Relaxed structures from a DFT study of MoAl4 (Cm)

They can include metastable forms and reference structures, such as a clean host or a free molecule. Learned potentials proposed many of the starting structures, and made any amorphous part.

A crystal (12 Al and 3 Mo atoms), relaxed in rev-vdW-DF2:
15
Lattice="0.8818 0 -5.156 -5.2682 0 0.0366 -2.6341 8.902 0.0183" pbc="T T T"
Al -0.344 2.177 -4.231
Al -2.978 6.725 -4.213
Al -2.96 1.372 -3.566
Al -5.594 7.53 -3.547
Al -3.174 4.201 -3.04
Al -5.808 4.701 -3.022
Al -0.399 0 -2.669
Mo -1.537 2.446 -1.759
Mo -4.171 6.456 -1.741
Al -4.196 2.095 -1.137
Al -6.83 6.807 -1.119
Al -2.585 0 -0.804
Al -2.781 4.448 -0.417
Al -5.415 4.454 -0.399
Mo -0.032 0 -0.012
